Relaxed surfaces of Cu2CdSiTeSe3 (Cm)

Miller indices refer to the conventional cell with roughly a = 8.3 Å, b = 8.2 Å, c = 6.9 Å, beta = 125.8°. A slab's termination, or an adsorbate's site, needn't be the most stable one. Unless it was free, the lattice is the bulk crystal's, which may come from another functional.

A (010) slab with CO added as an adsorbate (1 C, 3 Cd, 6 Cu, 1 O, 9 Se, 3 Si and 3 Te atoms), relaxed in r2SCAN with the first 14 atoms held:
26
Lattice="6.8784 0 0 -2.0035 6.702 0 0 0 26.5254" pbc="T T F"
Se 2.451 0.932 5.878
Cu 0.39 0.568 6.661
Te 1.593 4.281 7.562
Si 3.221 0.082 7.776
Se 5.482 0.728 8.013
Cd -0.755 3.236 8.437
Se 2.176 0.862 9.718
Cu 2.151 3.323 9.875
Cu 4.828 6.649 9.852
Se 4.5 4.264 10.205
Te 5.854 0.949 12.013
Si 5.703 3.47 12.013
Se 1.099 3.98 12.013
Cd 1.23 6.652 12.013
Se 4.517 4.276 13.832
Cu 2.179 3.316 14.134
Se 2.155 0.861 14.24
Cu 6.751 0.024 14.276
Cd -0.692 3.175 15.514
Si 3.23 0.095 16.158
Se 5.506 0.751 16.218
Te 1.605 4.295 16.437
Cu -1.74 6.284 17.515
Se 2.148 0.952 17.889
C 4.844 4.723 18.381
O 4.726 3.823 19.062

A (010) slab (3 Cd, 6 Cu, 9 Se, 3 Si and 3 Te atoms), relaxed in r2SCAN with the first 14 atoms held:
24
Lattice="6.8784 0 0 -2.0035 6.702 0 0 0 26.5254" pbc="T T F"
Se 2.451 0.932 5.878
Cu 0.39 0.568 6.661
Te 1.593 4.281 7.562
Si 3.221 0.082 7.776
Se 5.482 0.728 8.013
Cd -0.755 3.236 8.437
Se 2.176 0.862 9.718
Cu 2.151 3.323 9.875
Cu 4.828 6.649 9.852
Se 4.5 4.264 10.205
Te 5.854 0.949 12.013
Si 5.703 3.47 12.013
Se 1.099 3.98 12.013
Cd 1.23 6.652 12.013
Se 4.501 4.26 13.822
Cu 2.14 3.324 14.158
Cu 4.838 6.644 14.172
Se 2.181 0.863 14.31
Cd -0.748 3.228 15.582
Se 5.487 0.724 16.009
Si 3.228 0.078 16.25
Te 1.595 4.277 16.474
Cu 0.392 0.552 17.365
Se 2.452 0.924 18.147

A (010) slab (3 Cd, 6 Cu, 9 Se, 3 Si and 3 Te atoms), relaxed in HSE06+D4 with the first 14 atoms held:
24
Lattice="6.8784 0 0 -2.0035 6.702 0 0 0 26.5254" pbc="T T F"
Se 2.451 0.932 5.878
Cu 0.39 0.568 6.661
Te 1.593 4.281 7.562
Si 3.221 0.082 7.776
Se 5.482 0.728 8.013
Cd -0.755 3.236 8.437
Se 2.176 0.862 9.718
Cu 2.151 3.323 9.875
Cu 4.828 6.649 9.852
Se 4.5 4.264 10.205
Te 5.854 0.949 12.013
Si 5.703 3.47 12.013
Se 1.099 3.98 12.013
Cd 1.23 6.652 12.013
Se 4.522 4.248 13.816
Cu 2.207 3.312 14.119
Cu 4.858 6.626 14.136
Se 2.194 0.864 14.26
Cd -0.731 3.259 15.575
Se 5.489 0.759 15.948
Si 3.253 0.11 16.176
Te 1.614 4.323 16.422
Cu 0.365 0.497 17.35
Se 2.452 0.974 18.048

A (010) slab with CO added as an adsorbate (1 C, 3 Cd, 6 Cu, 1 O, 9 Se, 3 Si and 3 Te atoms), relaxed in HSE06+D4 with the first 14 atoms held:
26
Lattice="6.8784 0 0 -2.0035 6.702 0 0 0 26.5254" pbc="T T F"
Se 2.451 0.932 5.878
Cu 0.39 0.568 6.661
Te 1.593 4.281 7.562
Si 3.221 0.082 7.776
Se 5.482 0.728 8.013
Cd -0.755 3.236 8.437
Se 2.176 0.862 9.718
Cu 2.151 3.323 9.875
Cu 4.828 6.649 9.852
Se 4.5 4.264 10.205
Te 5.854 0.949 12.013
Si 5.703 3.47 12.013
Se 1.099 3.98 12.013
Cd 1.23 6.652 12.013
Se 4.538 4.246 13.835
Cu 2.22 3.285 14.105
Se 2.141 0.837 14.194
Cu 4.739 6.678 14.246
Cd -0.68 3.13 15.49
Si 3.211 0.087 16.1
Se 5.463 0.739 16.169
Te 1.585 4.304 16.397
Cu -1.768 6.277 17.465
Se 2.123 0.959 17.816
C 4.805 4.664 18.31
O 4.684 3.738 18.938
